Relaxed point defects in GeSb4S7 (P-3m1)

Each is one defect in a periodic cell, named by the atoms that it adds and removes. Nearby atoms may have rearranged, and its site needn't be the most stable one. Unless it was free, the lattice is the bulk crystal's, which may come from another functional.

One S vacancy (Ge7S48Sb28, charge +2), loosely relaxed in r2SCAN+rVV10:
83
Lattice="7.7534 6.7146 0 9.6917 -3.3573 0 1.9383 3.3573 -21.718" pbc="T T T"
Ge 13.622 3.543 -21.473
Ge 11.756 6.61 -21.514
Ge 15.325 6.711 -21.515
S 9.953 7.552 -20.37
S 9.303 1.045 -20.344
S 4.036 4.82 -20.328
S 7.694 4.435 -20.106
S 11.793 4.505 -20.112
S 15.405 4.574 -20.08
S 13.532 7.736 -20.086
Sb 7.766 2.233 -18.391
Sb 5.791 5.548 -18.38
Sb 9.693 5.635 -18.319
Sb 13.587 5.576 -18.297
Sb 11.575 2.214 -18.192
Sb 3.841 2.266 -18.199
Sb 17.499 5.57 -18.19
S 13.436 3.228 -16.911
S 5.735 3.341 -16.932
S 9.699 3.309 -16.896
S 15.686 6.614 -16.897
S 7.839 6.719 -16.902
S 11.556 6.85 -16.89
S 11.613 0.01 -16.741
S 5.829 1.138 -14.133
S 13.565 1.124 -14.105
S 9.679 1.154 -14.104
S 7.742 4.489 -14.132
S 11.634 4.513 -14.122
S 15.493 4.472 -14.126
S 9.696 7.871 -14.099
Sb 3.881 2.233 -12.674
Sb 7.744 2.239 -12.691
Sb 11.624 2.248 -12.669
Sb 5.818 5.586 -12.684
Sb 9.7 5.612 -12.672
Sb 13.566 5.593 -12.679
Sb 17.422 5.591 -12.657
S 7.757 0 -10.887
S 11.614 0.008 -10.872
S 5.808 3.358 -10.864
S 9.715 3.37 -10.86
S 13.561 3.351 -10.867
S 7.755 6.72 -10.879
S 11.62 6.701 -10.895
Sb 1.948 1.101 -9.061
Sb 9.693 1.119 -9.079
Sb 13.581 1.122 -9.08
Sb 7.737 4.482 -9.061
Sb 11.628 4.482 -9.077
Sb 15.509 4.498 -9.052
Sb 5.82 1.117 -9.025
S 11.621 2.217 -7.667
S 9.713 -1.143 -7.632
S 3.883 2.193 -7.608
S 7.717 2.237 -7.603
S 5.818 5.6 -7.625
S 9.671 5.564 -7.629
S 13.605 5.592 -7.588
S 11.687 0.072 -4.918
S 9.728 3.267 -4.914
S 13.432 3.375 -4.922
S 7.773 6.746 -4.776
S 3.754 -0.273 -4.724
S 8.066 0.098 -4.709
S 5.577 3.594 -4.72
Sb 9.893 1.164 -3.494
Sb 13.421 1.269 -3.507
Sb 11.564 4.299 -3.516
Sb 1.965 0.975 -3.356
Sb 7.639 4.546 -3.365
Sb 15.623 4.595 -3.358
Sb 5.816 1.146 -3.155
S 9.559 -1.241 -1.571
S 5.888 -0.981 -1.567
S 7.618 2.205 -1.576
S 15.666 2.21 -1.557
S 9.57 5.719 -1.596
S 4.039 2.146 -1.542
Ge 7.755 6.671 -0.242
Ge 7.642 -0.156 -0.092
Ge 5.988 3.317 -0.122
Ge 3.89 0.214 -0.015

One S vacancy (Ge7S48Sb28, charge -2), loosely relaxed in r2SCAN+rVV10:
83
Lattice="7.7534 6.7146 0 9.6917 -3.3573 0 1.9383 3.3573 -21.718" pbc="T T T"
Ge 5.687 3.182 -21.705
Ge 13.437 3.394 -21.643
Ge 7.967 6.635 -21.542
S 11.607 4.412 -20.231
S 9.616 7.804 -20.17
S 13.477 7.952 -20.25
S 15.581 4.463 -20.08
S 3.807 4.571 -20.051
S 7.862 4.592 -20.147
S 9.856 1.17 -20.034
Sb 11.623 2.161 -18.401
Sb 17.504 5.603 -18.427
Sb 5.817 5.737 -18.391
Sb 7.708 2.286 -18.272
Sb 9.637 5.569 -18.299
Sb 3.915 2.208 -18.237
Sb 13.631 5.631 -18.21
S 11.674 -0.017 -16.905
S 5.789 3.261 -16.852
S 9.484 3.37 -16.865
S 13.742 3.495 -16.885
S 7.816 6.726 -16.926
S 15.499 6.766 -16.9
S 11.71 6.724 -16.826
S 9.814 1.008 -14.181
S 13.617 1.151 -14.192
S 11.557 4.434 -14.24
S 15.458 4.484 -14.156
S 7.67 4.615 -14.168
S 5.827 0.921 -14.09
S 9.748 7.83 -14.131
Sb 11.614 2.161 -12.847
Sb 5.834 5.564 -12.792
Sb 13.645 5.563 -12.789
Sb 9.679 5.505 -12.749
Sb 17.56 5.625 -12.685
Sb 3.808 2.176 -12.598
Sb 7.718 2.131 -12.52
S 11.659 -0.043 -11.087
S 7.814 0.026 -11.018
S 5.913 3.277 -10.931
S 9.627 3.305 -10.95
S 7.831 6.62 -10.828
S 11.545 6.743 -10.822
S 13.499 3.204 -10.744
Sb 7.902 4.504 -9.278
Sb 2.138 0.995 -9.068
Sb 5.825 1.057 -9.071
Sb 13.422 1.415 -8.972
Sb 11.823 4.126 -9.013
Sb 15.539 4.428 -8.999
Sb 9.772 0.969 -8.266
S 15.44 2.25 -7.704
S 13.541 5.441 -7.679
S 9.709 5.611 -7.704
S 4.032 2.031 -7.644
S 7.701 2.137 -7.567
S 9.433 -1.345 -7.377
S 11.13 1.178 -6.197
S 7.684 0.144 -4.966
S 9.316 3.624 -5.003
S 7.52 6.624 -4.825
S 4.009 0.103 -4.69
S 5.732 3.344 -4.743
S 13.602 3.57 -4.718
Sb 9.73 1.321 -4.156
Sb 13.381 0.804 -3.407
Sb 2.249 1.45 -3.389
Sb 7.644 4.577 -3.397
Sb 5.988 1.152 -3.326
Sb 15.527 4.378 -3.332
Sb 11.742 4.564 -3.318
S 5.58 -1.169 -1.556
S 3.857 2.314 -1.643
S 7.913 2.217 -1.495
S 15.427 2.466 -1.529
S 9.705 5.607 -1.453
S 9.807 -1.041 -1.412
S 11.687 2.306 -1.385
Ge 13.494 3.317 -0.113
Ge 9.76 3.467 -0.115
Ge 9.653 -3.172 -0.044
Ge 7.98 0.136 -0.032

One S vacancy (Ge7S48Sb28, charge +1, atomic moments summing to 0.5 μB), relaxed in r2SCAN+rVV10:
83
Lattice="7.7534 6.7146 0 9.6917 -3.3573 0 1.9383 3.3573 -21.718" pbc="T T T"
Ge 13.636 3.517 -21.479
Ge 11.724 6.61 -21.529
Ge 15.34 6.751 -21.547
S 9.336 1.058 -20.325
S 4.026 4.784 -20.307
S 9.929 7.58 -20.349
S 7.682 4.446 -20.06
S 11.789 4.502 -20.108
S 15.407 4.559 -20.078
S 13.537 7.743 -20.095
Sb 7.757 2.233 -18.417
Sb 5.801 5.551 -18.416
Sb 9.691 5.631 -18.351
Sb 13.588 5.559 -18.312
Sb 11.568 2.224 -18.223
Sb 3.843 2.258 -18.227
Sb 17.499 5.567 -18.22
S 13.411 3.241 -16.918
S 5.736 3.34 -16.943
S 9.69 3.312 -16.912
S 15.686 6.597 -16.906
S 7.852 6.717 -16.917
S 11.564 6.846 -16.897
S 11.607 0.009 -16.778
S 5.833 1.134 -14.117
S 9.681 1.146 -14.093
S 13.563 1.13 -14.095
S 7.741 4.491 -14.116
S 11.625 4.511 -14.11
S 15.502 4.468 -14.119
S 9.693 7.859 -14.091
Sb 3.875 2.232 -12.665
Sb 7.748 2.237 -12.683
Sb 11.624 2.243 -12.664
Sb 5.819 5.595 -12.676
Sb 9.699 5.605 -12.665
Sb 13.568 5.584 -12.669
Sb 17.431 5.582 -12.655
S 7.751 -0.005 -10.872
S 11.622 0.002 -10.871
S 5.808 3.355 -10.851
S 13.564 3.357 -10.854
S 7.755 6.72 -10.863
S 11.626 6.701 -10.885
S 9.71 3.369 -10.845
Sb 9.697 1.125 -9.067
Sb 13.58 1.118 -9.068
Sb 7.748 4.487 -9.051
Sb 11.631 4.477 -9.069
Sb 1.944 1.111 -9.045
Sb 5.819 1.115 -9.027
Sb 15.505 4.488 -9.04
S 11.62 2.222 -7.658
S 9.71 -1.144 -7.619
S 3.885 2.206 -7.602
S 7.732 2.227 -7.606
S 5.813 5.587 -7.616
S 9.681 5.574 -7.621
S 13.595 5.589 -7.585
S 11.677 0.095 -4.912
S 9.74 3.284 -4.936
S 13.458 3.351 -4.95
S 7.766 6.741 -4.758
S 3.767 -0.143 -4.73
S 7.986 0.084 -4.712
S 5.668 3.519 -4.7
Sb 9.939 1.235 -3.468
Sb 13.341 1.314 -3.472
Sb 11.594 4.194 -3.492
Sb 7.855 -2.091 -3.363
Sb 1.997 0.981 -3.367
Sb 7.625 4.522 -3.359
Sb 5.81 1.153 -3.264
S 7.638 2.219 -1.57
S 9.625 5.745 -1.561
S 9.517 -1.218 -1.542
S 5.86 -1.022 -1.55
S 4.019 2.169 -1.546
S 15.672 2.185 -1.546
Ge 5.965 3.304 -0.158
Ge 7.758 6.673 -0.22
Ge 7.647 -0.153 -0.135
Ge 3.885 0.189 -0.085

One S vacancy (Ge7S48Sb28, charge -1, atomic moments summing to 0.5 μB), relaxed in r2SCAN+rVV10:
83
Lattice="7.7534 6.7146 0 9.6917 -3.3573 0 1.9383 3.3573 -21.718" pbc="T T T"
Ge 5.642 3.158 -21.68
Ge 13.429 3.377 -21.655
Ge 7.834 6.732 -21.368
S 11.605 4.414 -20.304
S 13.462 7.947 -20.232
S 15.689 4.446 -20.051
S 3.822 4.547 -20.064
S 7.867 4.637 -20.082
S 9.604 7.829 -20.115
S 9.854 1.123 -19.995
Sb 11.628 2.162 -18.421
Sb 17.529 5.63 -18.415
Sb 7.71 2.27 -18.255
Sb 9.604 5.525 -18.303
Sb 5.828 5.725 -18.313
Sb 3.916 2.231 -18.203
Sb 13.588 5.652 -18.147
S 11.711 0.063 -16.873
S 9.527 3.325 -16.876
S 7.828 6.653 -16.885
S 15.479 6.763 -16.899
S 5.809 3.28 -16.833
S 13.739 3.513 -16.835
S 11.755 6.752 -16.775
S 5.906 0.972 -14.165
S 7.7 4.396 -14.153
S 9.678 8.016 -14.156
S 9.52 1.091 -14.119
S 13.629 1.177 -14.123
S 15.485 4.431 -14.111
S 11.638 4.486 -14.117
Sb 7.699 2.153 -12.778
Sb 3.741 2.221 -12.677
Sb 9.708 5.441 -12.656
Sb 5.785 5.571 -12.745
Sb 13.638 5.581 -12.707
Sb 17.493 5.625 -12.67
Sb 11.671 2.276 -12.637
S 11.677 -0.042 -11.038
S 13.455 3.237 -10.961
S 9.714 3.392 -11.028
S 7.815 -0.075 -10.815
S 7.833 6.665 -10.79
S 11.509 6.676 -10.838
S 5.636 3.424 -10.618
Sb 15.47 4.476 -9.174
Sb 9.744 7.719 -9.208
Sb 5.834 0.997 -9.08
Sb 7.786 4.45 -9.116
Sb 11.609 4.241 -8.962
Sb 13.69 0.989 -8.935
Sb 9.813 1.055 -8.35
S 13.497 5.462 -7.686
S 9.769 5.593 -7.71
S 9.406 -1.315 -7.579
S 4.018 2.12 -7.628
S 7.684 2.147 -7.591
S 5.888 5.44 -7.642
S 11.152 1.192 -6.306
S 7.724 0.165 -5.024
S 9.329 3.624 -5.016
S 7.533 6.617 -4.841
S 4.033 0.108 -4.739
S 5.76 3.334 -4.738
S 13.623 3.568 -4.746
Sb 9.737 1.33 -4.177
Sb 13.39 0.76 -3.437
Sb 6.041 1.143 -3.366
Sb 2.285 1.435 -3.422
Sb 15.534 4.378 -3.359
Sb 7.663 4.571 -3.405
Sb 11.76 4.567 -3.365
S 8.058 2.129 -1.683
S 3.901 2.289 -1.68
S 5.573 -1.187 -1.581
S 15.43 2.49 -1.558
S 9.846 -1.062 -1.404
S 11.703 2.325 -1.41
S 9.714 5.609 -1.443
Ge 8.033 0.162 -0.154
Ge 9.767 3.411 -0.159
Ge 13.482 3.388 -0.17
Ge 9.675 -3.222 -0.026

One Sb vacancy (Ge7S49Sb27, charge -3), loosely relaxed in r2SCAN+rVV10:
83
Lattice="7.7534 6.7146 0 9.6917 -3.3573 0 1.9383 3.3573 -21.718" pbc="T T T"
Ge 1.95 3.35 -21.7
Ge 9.699 3.374 -21.672
Ge 13.569 3.372 -21.684
Ge 7.773 6.728 -21.696
Ge 5.665 3.375 -21.644
Ge 11.709 6.591 -21.626
Ge 15.565 6.84 -21.617
S 13.555 7.811 -20.34
S 9.603 1.141 -20.219
S 3.887 4.408 -20.241
S 15.481 4.44 -20.231
S 7.817 4.483 -20.211
S 11.68 4.483 -20.245
S 9.647 7.859 -20.231
Sb 3.822 2.25 -18.266
Sb 7.815 2.259 -18.296
Sb 9.653 5.447 -18.325
Sb 13.576 5.515 -18.269
Sb 17.579 5.633 -18.32
Sb 5.696 5.652 -18.335
S 7.756 6.671 -16.978
S 11.661 -0.13 -16.938
S 5.704 3.372 -16.883
S 9.567 3.357 -16.936
S 13.645 3.408 -16.947
S 11.66 6.62 -16.879
S 15.579 6.747 -16.894
S 5.814 1.147 -14.113
S 13.548 1.15 -14.112
S 9.703 1.153 -14.113
S 7.73 4.51 -14.106
S 11.628 4.48 -14.12
S 15.527 4.515 -14.109
S 9.688 7.83 -14.106
Sb 3.875 2.237 -12.678
Sb 7.751 2.242 -12.685
Sb 11.63 2.243 -12.69
Sb 5.816 5.598 -12.677
Sb 9.695 5.6 -12.681
Sb 13.577 5.596 -12.685
Sb 17.446 5.592 -12.672
S 7.751 0.002 -10.874
S 5.808 3.361 -10.871
S 7.754 6.711 -10.859
S 11.63 6.712 -10.869
S 11.634 -0.005 -10.84
S 9.678 3.354 -10.838
S 13.572 3.369 -10.841
Sb 1.933 1.125 -9.031
Sb 5.813 1.117 -9.033
Sb 9.689 1.114 -9.031
Sb 13.563 1.122 -9.04
Sb 7.754 4.477 -9.032
Sb 11.619 4.478 -9.044
Sb 15.501 4.474 -9.033
S 9.706 -1.143 -7.591
S 3.884 2.213 -7.599
S 7.748 2.208 -7.596
S 11.626 2.218 -7.611
S 5.805 5.592 -7.602
S 9.685 5.561 -7.605
S 13.565 5.578 -7.607
S 3.853 -0.025 -4.814
S 7.71 0.008 -4.815
S 11.664 0.068 -4.816
S 5.815 3.43 -4.808
S 9.73 3.365 -4.816
S 13.523 3.401 -4.811
S 7.787 6.714 -4.823
Sb 11.631 4.485 -3.393
Sb 1.94 1.097 -3.332
Sb 5.843 1.112 -3.314
Sb 9.731 1.143 -3.344
Sb 13.569 1.106 -3.338
Sb 7.728 4.516 -3.34
Sb 15.503 4.515 -3.338
S 5.893 -1.118 -1.621
S 9.68 -1.13 -1.594
S 7.709 2.211 -1.612
S 11.555 2.184 -1.588
S 15.566 2.228 -1.597
S 3.877 2.271 -1.6
S 9.667 5.688 -1.566

One Sb vacancy (Ge7S49Sb27, charge -2, atomic moments summing to 0.7 μB), loosely relaxed in r2SCAN+rVV10:
83
Lattice="7.7534 6.7146 0 9.6917 -3.3573 0 1.9383 3.3573 -21.718" pbc="T T T"
Ge 5.611 3.363 -21.639
Ge 11.751 6.485 -21.646
Ge 7.748 6.803 -21.602
Ge 15.489 6.793 -21.544
S 13.549 7.735 -20.366
S 15.561 4.495 -20.316
S 9.439 1.169 -20.157
S 3.957 4.406 -20.173
S 11.745 4.447 -20.243
S 7.852 4.527 -20.201
S 9.576 7.867 -20.18
Sb 9.649 5.396 -18.362
Sb 7.843 2.176 -18.329
Sb 5.645 5.592 -18.294
Sb 17.597 5.552 -18.292
Sb 3.843 2.279 -18.205
Sb 13.589 5.543 -18.221
S 9.559 3.297 -16.988
S 7.83 6.626 -16.991
S 11.667 -0.186 -16.89
S 13.661 3.442 -16.904
S 11.771 6.614 -16.864
S 15.539 6.784 -16.866
S 5.579 3.508 -16.814
S 5.799 1.181 -14.093
S 9.723 1.155 -14.128
S 13.507 1.162 -14.102
S 7.706 4.532 -14.118
S 11.612 4.452 -14.129
S 15.537 4.544 -14.108
S 9.717 7.792 -14.109
Sb 3.866 2.229 -12.663
Sb 11.607 2.244 -12.719
Sb 7.725 2.256 -12.661
Sb 5.817 5.599 -12.674
Sb 9.685 5.604 -12.699
Sb 13.582 5.599 -12.663
Sb 17.425 5.608 -12.675
S 7.753 0.01 -10.948
S 5.82 3.37 -10.923
S 7.744 6.723 -10.857
S 11.629 6.7 -10.879
S 11.618 -0.002 -10.79
S 9.652 3.367 -10.779
S 13.589 3.394 -10.823
Sb 13.554 1.148 -9.057
Sb 11.602 4.499 -9.068
Sb 1.921 1.149 -9.035
Sb 5.811 1.126 -9.013
Sb 9.7 1.112 -9.038
Sb 7.769 4.47 -9.049
Sb 15.486 4.468 -9.035
S 9.742 -1.14 -7.587
S 3.913 2.216 -7.611
S 7.727 2.222 -7.584
S 11.634 2.187 -7.631
S 15.464 2.304 -7.611
S 9.669 5.541 -7.618
S 13.543 5.619 -7.613
S 9.815 3.302 -4.882
S 13.499 3.452 -4.852
S 3.797 -0.067 -4.843
S 7.698 -0.052 -4.829
S 11.835 -0.03 -4.809
S 5.811 3.592 -4.817
S 7.81 6.797 -4.797
Sb 11.594 4.469 -3.554
Sb 13.593 1.063 -3.371
Sb 7.693 4.568 -3.367
Sb 15.486 4.572 -3.369
Sb 1.962 1.131 -3.331
Sb 5.874 1.064 -3.274
Sb 9.698 1.14 -3.299
S 7.776 2.157 -1.7
S 9.68 -1.122 -1.603
S 5.93 -0.976 -1.641
S 15.728 2.204 -1.582
S 3.932 2.262 -1.614
S 11.436 2.128 -1.53
S 9.634 5.723 -1.43
Ge 7.787 6.61 -0.072
Ge 7.7 0.014 0.002
Ge 11.598 -0.006 0.001

One Ge vacancy (Ge6S49Sb28, charge -2), relaxed in r2SCAN+rVV10:
83
Lattice="7.7534 6.7146 0 9.6917 -3.3573 0 1.9383 3.3573 -21.718" pbc="T T T"
Ge 5.774 3.375 -21.715
Ge 7.767 6.75 -21.71
Ge 11.617 6.739 -21.705
S 9.584 1.176 -20.164
S 3.983 4.513 -20.159
S 7.747 4.468 -20.169
S 11.633 4.47 -20.212
S 15.515 4.48 -20.211
S 9.676 7.742 -20.172
S 13.54 7.834 -20.186
Sb 7.835 2.181 -18.446
Sb 11.582 2.243 -18.373
Sb 3.898 2.256 -18.367
Sb 5.726 5.519 -18.439
Sb 17.465 5.542 -18.368
Sb 13.558 5.595 -18.391
Sb 9.668 5.69 -18.445
S 13.498 3.334 -16.956
S 15.521 6.637 -16.955
S 11.614 -0.007 -16.937
S 9.71 3.234 -16.947
S 5.695 3.377 -16.934
S 11.671 6.721 -16.949
S 7.858 6.754 -16.932
S 5.817 1.144 -14.114
S 9.687 1.127 -14.106
S 13.558 1.152 -14.107
S 7.756 4.493 -14.125
S 11.621 4.505 -14.115
S 15.504 4.49 -14.12
S 9.704 7.863 -14.108
Sb 3.879 2.24 -12.674
Sb 7.754 2.237 -12.682
Sb 11.629 2.24 -12.673
Sb 5.812 5.597 -12.688
Sb 9.694 5.596 -12.683
Sb 13.567 5.596 -12.683
Sb 17.448 5.594 -12.679
S 7.749 -0.003 -10.857
S 11.628 0.003 -10.868
S 9.691 3.357 -10.859
S 13.565 3.355 -10.867
S 7.754 6.711 -10.851
S 11.633 6.716 -10.862
S 5.817 3.359 -10.849
Sb 1.935 1.12 -9.041
Sb 5.816 1.118 -9.035
Sb 9.689 1.118 -9.035
Sb 13.57 1.115 -9.032
Sb 7.753 4.475 -9.046
Sb 11.628 4.478 -9.037
Sb 15.504 4.473 -9.044
S 9.681 -1.148 -7.611
S 3.878 2.222 -7.598
S 7.762 2.209 -7.603
S 11.625 2.221 -7.595
S 5.823 5.561 -7.611
S 9.694 5.589 -7.613
S 13.566 5.569 -7.604
S 7.709 -0.016 -4.771
S 11.53 -0.032 -4.774
S 3.863 0.077 -4.761
S 13.678 3.337 -4.79
S 5.881 3.373 -4.767
S 9.667 3.502 -4.774
S 7.756 6.734 -4.78
Sb 15.479 4.463 -3.364
Sb 9.714 1.034 -3.263
Sb 5.823 1.128 -3.338
Sb 1.912 1.178 -3.332
Sb 13.644 1.202 -3.281
Sb 7.795 4.482 -3.35
Sb 11.543 4.543 -3.28
S 9.705 -1.02 -1.565
S 11.634 2.235 -1.555
S 9.789 5.544 -1.562
S 5.834 -1.114 -1.525
S 3.859 2.235 -1.516
S 15.396 2.202 -1.546
S 7.747 2.256 -1.508
Ge 7.74 -0.015 -0.006
Ge 11.616 -0.011 -0.016
Ge 13.615 3.345 -0.011

One Ge vacancy (Ge6S49Sb28, charge -1, atomic moments summing to 0.7 μB), loosely relaxed in r2SCAN+rVV10:
83
Lattice="7.7534 6.7146 0 9.6917 -3.3573 0 1.9383 3.3573 -21.718" pbc="T T T"
Ge 5.776 3.378 -21.713
Ge 11.619 6.733 -21.706
S 9.562 1.18 -20.19
S 3.969 4.529 -20.183
S 7.737 4.476 -20.166
S 11.644 4.458 -20.24
S 15.5 4.465 -20.226
S 9.691 7.723 -20.218
S 13.545 7.842 -20.221
Sb 5.718 5.521 -18.457
Sb 9.663 5.688 -18.454
Sb 7.839 2.181 -18.447
Sb 11.573 2.244 -18.387
Sb 3.895 2.259 -18.397
Sb 17.478 5.537 -18.398
Sb 13.554 5.595 -18.432
S 11.609 -0.034 -16.968
S 9.704 3.228 -16.956
S 5.658 3.382 -16.96
S 13.464 3.375 -16.995
S 15.536 6.583 -16.998
S 11.681 6.733 -16.982
S 7.868 6.763 -16.957
S 5.821 1.141 -14.118
S 9.686 1.12 -14.106
S 13.554 1.158 -14.107
S 7.754 4.492 -14.128
S 11.618 4.51 -14.114
S 15.504 4.484 -14.119
S 9.707 7.861 -14.105
Sb 3.878 2.24 -12.673
Sb 7.753 2.236 -12.683
Sb 11.627 2.24 -12.668
Sb 5.81 5.598 -12.686
Sb 9.693 5.594 -12.68
Sb 13.566 5.596 -12.68
Sb 17.446 5.591 -12.675
S 7.75 -0.005 -10.855
S 11.633 0.003 -10.875
S 9.692 3.357 -10.86
S 13.562 3.357 -10.87
S 11.633 6.719 -10.865
S 5.82 3.358 -10.847
S 7.75 6.712 -10.846
Sb 7.755 4.475 -9.053
Sb 1.936 1.121 -9.046
Sb 5.817 1.119 -9.04
Sb 9.691 1.121 -9.039
Sb 13.573 1.116 -9.034
Sb 11.63 4.479 -9.037
Sb 15.505 4.474 -9.046
S 9.677 -1.146 -7.615
S 3.878 2.229 -7.601
S 7.765 2.205 -7.606
S 11.628 2.223 -7.591
S 5.829 5.556 -7.612
S 9.696 5.596 -7.614
S 13.562 5.573 -7.602
S 11.515 -0.041 -4.754
S 13.719 3.333 -4.761
S 9.675 3.504 -4.764
S 7.698 -0.023 -4.737
S 3.846 0.132 -4.72
S 5.914 3.335 -4.726
S 7.765 6.761 -4.749
Sb 9.716 1.032 -3.258
Sb 5.823 1.124 -3.292
Sb 1.9 1.182 -3.31
Sb 13.652 1.198 -3.264
Sb 7.803 4.477 -3.335
Sb 11.537 4.542 -3.276
Sb 15.485 4.461 -3.326
S 11.642 2.233 -1.556
S 5.829 -1.121 -1.491
S 9.691 -1.001 -1.513
S 15.408 2.189 -1.526
S 3.876 2.253 -1.495
S 7.734 2.267 -1.48
S 9.813 5.539 -1.535
Ge 7.741 -0.013 -0.008
Ge 11.626 -0.01 -0.003
Ge 13.606 3.342 -0.009
Ge 5.817 3.386 -0.003

One interstitial S atom (Ge7S50Sb28, charge -2), relaxed in r2SCAN+rVV10:
85
Lattice="7.7534 6.7146 0 9.6917 -3.3573 0 1.9383 3.3573 -21.718" pbc="T T T"
S 3.921 4.466 -20.532
S 9.902 0.757 -20.355
S 15.135 4.488 -20.39
S 13.708 8.06 -20.418
S 11.478 4.278 -20.27
S 9.897 7.742 -20.251
S 7.853 4.635 -20.045
Sb 8.042 2.179 -18.655
Sb 17.307 5.358 -18.623
Sb 9.683 5.53 -18.44
Sb 13.392 5.862 -18.443
Sb 11.872 2.29 -18.162
Sb 5.898 5.297 -18.142
Sb 3.721 2.366 -18.034
S 15.513 6.612 -17.228
S 6.415 3.058 -17.073
S 11.112 -0.364 -17.04
S 9.802 3.225 -16.992
S 13.345 3.957 -16.94
S 7.711 6.505 -16.891
S 11.73 6.978 -16.722
S 3.928 4.457 -16.629
S 9.646 1.085 -14.075
S 15.456 4.553 -14.071
S 5.822 1.222 -14.034
S 7.74 4.489 -14.039
S 11.555 4.538 -14.015
S 9.627 7.864 -14.038
S 13.53 1.22 -13.765
Sb 7.734 2.247 -12.67
Sb 17.39 5.635 -12.704
Sb 9.65 5.618 -12.632
Sb 13.556 5.645 -12.641
Sb 3.844 2.256 -12.452
Sb 5.788 5.628 -12.465
Sb 11.618 2.305 -12.436
S 13.521 3.406 -10.874
S 7.683 0.02 -10.751
S 11.634 -0.001 -10.762
S 5.786 3.396 -10.8
S 11.597 6.751 -10.766
S 9.651 3.398 -10.686
S 7.741 6.738 -10.657
Sb 5.815 1.114 -8.976
Sb 1.907 1.167 -8.979
Sb 9.625 1.172 -8.972
Sb 7.744 4.53 -8.955
Sb 13.547 1.141 -8.902
Sb 11.588 4.504 -8.938
Sb 15.5 4.505 -8.941
S 7.749 2.19 -7.55
S 9.612 -1.162 -7.542
S 11.582 2.248 -7.519
S 3.842 2.336 -7.527
S 5.807 5.603 -7.493
S 9.714 5.56 -7.527
S 13.523 5.645 -7.512
S 11.372 -0.104 -4.912
S 7.677 0.046 -4.867
S 3.894 0.287 -4.907
S 9.654 3.179 -4.95
S 6.006 3.4 -4.905
S 13.597 3.353 -4.907
S 7.994 6.571 -4.934
Sb 7.876 4.414 -3.558
Sb 1.94 1.116 -3.519
Sb 9.635 1.062 -3.498
Sb 5.809 1.19 -3.466
Sb 13.614 1.173 -3.388
Sb 11.744 4.41 -3.407
Sb 15.466 4.455 -3.385
S 5.859 -1.26 -1.877
S 15.421 2.157 -1.792
S 11.758 2.315 -1.848
S 9.472 -1.19 -1.591
S 3.954 2.416 -1.617
S 9.907 5.473 -1.567
S 7.726 2.238 -1.433
Ge 5.828 3.328 -0.17
Ge 3.782 -0.079 -0.127
Ge 11.669 -0.069 -0.062
Ge 7.881 0.004 -0.073
Ge 13.548 3.279 -0.086
Ge 0.088 0.007 -0.011
Ge 9.68 3.447 -0.007

One interstitial S atom (Ge7S50Sb28, charge -1, atomic moments summing to 0.7 μB), loosely relaxed in r2SCAN+rVV10:
85
Lattice="7.7534 6.7146 0 9.6917 -3.3573 0 1.9383 3.3573 -21.718" pbc="T T T"
S 3.947 4.465 -20.481
S 13.679 8.138 -20.469
S 11.567 4.224 -20.374
S 15.034 4.557 -20.378
S 9.959 0.741 -20.349
S 7.637 4.624 -20.225
S 9.982 7.785 -20.226
Sb 17.404 5.404 -18.809
Sb 8.122 2.211 -18.658
Sb 13.508 5.801 -18.708
Sb 9.773 5.647 -18.172
Sb 11.945 2.293 -18.137
Sb 5.968 5.294 -18.136
Sb 3.683 2.356 -18.044
S 15.543 6.651 -17.41
S 11.094 -0.322 -17.11
S 6.438 3.019 -17.113
S 13.445 4.022 -17.054
S 9.882 3.215 -16.939
S 7.831 6.413 -16.8
S 11.468 6.886 -16.732
S 3.958 4.471 -16.627
S 9.612 1.052 -14.084
S 15.434 4.504 -14.068
S 5.785 1.2 -14.046
S 7.743 4.423 -14.039
S 11.553 4.561 -14.008
S 9.556 7.846 -14.013
S 13.508 1.213 -13.757
Sb 7.717 2.223 -12.691
Sb 13.511 5.642 -12.651
Sb 17.353 5.61 -12.707
Sb 9.62 5.607 -12.628
Sb 5.745 5.62 -12.467
Sb 3.832 2.246 -12.408
Sb 11.604 2.283 -12.421
S 13.501 3.381 -10.878
S 11.619 0.003 -10.752
S 5.734 3.363 -10.78
S 11.588 6.741 -10.796
S 7.661 0.006 -10.672
S 9.636 3.364 -10.675
S 7.715 6.717 -10.632
Sb 5.803 1.086 -8.962
Sb 1.883 1.157 -8.955
Sb 9.588 1.178 -8.983
Sb 13.532 1.122 -8.882
Sb 7.716 4.522 -8.945
Sb 11.569 4.484 -8.896
Sb 15.495 4.488 -8.923
S 9.622 -1.192 -7.536
S 7.713 2.166 -7.537
S 3.798 2.33 -7.506
S 11.555 2.272 -7.504
S 9.675 5.55 -7.508
S 5.812 5.571 -7.48
S 13.501 5.613 -7.477
S 11.471 -0.056 -4.92
S 7.785 -0.03 -4.891
S 3.839 0.247 -4.88
S 9.591 3.223 -4.904
S 13.598 3.294 -4.9
S 7.949 6.605 -4.858
S 5.976 3.453 -4.823
Sb 9.65 1.042 -3.553
Sb 1.957 1.151 -3.512
Sb 7.857 4.436 -3.459
Sb 5.809 1.166 -3.403
Sb 13.664 1.195 -3.386
Sb 11.724 4.447 -3.432
Sb 15.494 4.461 -3.4
S 5.813 -1.193 -1.856
S 15.413 2.205 -1.752
S 11.748 2.368 -1.775
S 9.428 -1.195 -1.57
S 4.096 2.271 -1.629
S 9.966 5.546 -1.593
S 7.712 2.182 -1.467
Ge 7.864 0.048 -0.155
Ge 13.535 3.324 -0.243
Ge 5.897 3.215 -0.13
Ge 9.878 3.609 -0.054
Ge 11.465 -0.01 -0.01
Ge 3.864 0.125 -0.029
Ge 7.896 6.66 -0.007
